Relaxed structures: Fm-3m La(100) on Fm-3m TiN(100)

5 cells of La(100) on 8 of TiN(100), with [031] along [001]; the film is strained by +1.9% and +1.9% in the plane and −4.3% along its normal. The learned potential PET-MAD placed the film on the substrate, for up to three pairs of terminations. DFT then relaxed up to 6 Å on each side of the interface, with the rest of the substrate held and the rest of the film rigid, and the same atoms of each slab alone.

The interface (La25N48Ti48), relaxed in r2SCAN+rVV10:
121
Lattice="5.9858 5.9858 0 -5.9858 5.9858 0 0 0 38.4" pbc="T T F"
N -2.991 2.993 7.698
N 0.001 2.993 7.698
N -5.984 5.985 7.698
N -2.992 5.985 7.698
N 0.001 5.985 7.698
N 2.994 5.985 7.698
N -2.992 8.978 7.698
N 0.001 8.978 7.698
Ti -1.496 4.487 7.88
Ti 1.496 4.487 7.88
Ti -4.489 7.48 7.88
Ti -1.496 7.48 7.88
Ti 1.496 7.48 7.88
Ti 4.489 7.48 7.88
Ti -1.496 10.473 7.88
Ti 1.496 10.473 7.88
Ti -0.002 2.991 9.881
Ti 2.991 2.991 9.881
N -1.497 4.488 9.861
N 1.496 4.488 9.861
Ti -2.995 5.984 9.881
Ti -0.002 5.984 9.881
Ti 2.991 5.984 9.881
Ti 5.984 5.984 9.881
N -4.49 7.481 9.861
N -1.497 7.481 9.861
N 1.496 7.481 9.861
N 4.489 7.481 9.861
Ti -0.002 8.977 9.881
Ti 2.991 8.977 9.881
N -1.497 10.473 9.861
N 1.496 10.473 9.861
Ti 1.494 1.496 11.961
N -0.001 2.992 11.991
N 2.992 2.992 11.991
Ti -1.499 4.489 11.961
Ti 1.494 4.489 11.961
Ti 4.487 4.489 11.961
N -2.993 5.984 11.991
N -0.001 5.984 11.991
N 2.992 5.984 11.991
N 5.985 5.984 11.991
Ti -1.499 7.482 11.961
Ti 1.494 7.482 11.961
Ti 4.487 7.482 11.961
N -0.001 8.977 11.991
N 2.992 8.977 11.991
Ti 1.494 10.475 11.961
N 1.495 1.499 14.048
N 4.484 7.48 14.048
Ti -0.005 0.027 14.107
Ti -2.965 2.987 14.114
Ti -0.015 2.972 14.095
Ti 2.98 2.981 14.114
N -1.497 4.49 14.06
N 1.491 4.49 14.066
Ti -3 5.989 14.107
Ti -0.017 5.974 14.118
Ti 3.005 5.996 14.109
N -1.492 7.49 14.077
N 1.487 7.486 14.077
Ti -0.002 8.984 14.12
N -1.495 10.47 14.076
N 1.491 10.466 14.074
Ti 4.449 7.442 16.139
Ti -4.455 7.478 16.139
N -0.009 2.985 16.167
N 2.985 3.001 16.224
Ti -1.508 4.513 16.162
Ti 1.499 4.52 16.193
N -5.979 5.983 16.211
N -2.991 5.985 16.198
N -0.01 5.987 16.226
N 2.98 5.979 16.214
Ti -1.481 7.505 16.212
Ti 1.475 7.484 16.214
N 2.992 8.976 16.226
Ti -1.499 10.464 16.215
Ti 1.49 10.451 16.213
N 0.002 8.989 16.259
Ti -0.039 2.924 18.121
Ti 0.039 0.062 18.204
Ti -2.921 2.979 18.242
Ti 2.941 3.01 18.229
Ti -3.003 5.992 18.189
Ti -0.041 5.961 18.244
Ti 2.975 5.979 18.223
N 1.493 1.513 18.342
N 4.493 7.458 18.341
Ti 0.012 9.014 18.308
N -4.462 4.503 18.398
N -1.484 4.466 18.393
N 1.446 4.465 18.368
N 4.483 4.516 18.405
N -1.518 7.489 18.414
N 1.501 7.476 18.406
La 0.679 3.967 20.825
La 4.517 5.135 20.935
La -3.986 4.716 20.955
La 1.635 7.263 21.004
La -1.902 7.476 20.974
La -2.122 2.343 23.59
La -4.689 6.988 23.677
La 0.194 9.254 23.744
La 2.61 4.656 23.87
La -0.997 5.776 23.885
La 0.205 3.389 26.261
La -3.387 4.587 26.261
La 4.993 5.784 26.261
La 1.402 6.981 26.261
La -2.19 8.178 26.261
La 2.6 4.569 28.878
La -0.991 5.766 28.878
La -4.583 6.963 28.878
La 3.797 8.16 28.878
La 0.206 9.357 28.878
La 0.198 3.363 31.19
La -3.393 4.56 31.19
La 4.987 5.757 31.19
La 1.396 6.954 31.19
La -2.196 8.151 31.19

The strained slab of Fm-3m La(100) alone (La25), relaxed in r2SCAN+rVV10:
25
Lattice="5.9858 5.9858 0 -5.9858 5.9858 0 0 0 23.04" pbc="T T F"
La 0.244 3.352 6.587
La -3.347 4.55 6.586
La 5.033 5.746 6.586
La 1.441 6.944 6.586
La -2.15 8.141 6.586
La -2.142 2.152 9.002
La 2.647 4.546 9.004
La -0.939 5.744 9.004
La -4.53 6.94 9.005
La 0.254 9.342 9.004
La 0.246 3.353 11.558
La -3.345 4.55 11.558
La 5.035 5.747 11.558
La 1.443 6.944 11.558
La -2.148 8.141 11.558
La 2.642 4.532 14.175
La -0.95 5.729 14.175
La -4.541 6.926 14.175
La 3.839 8.124 14.175
La 0.247 9.321 14.175
La 0.24 3.326 16.487
La -3.352 4.523 16.487
La 5.029 5.72 16.487
La 1.437 6.918 16.487
La -2.154 8.115 16.487
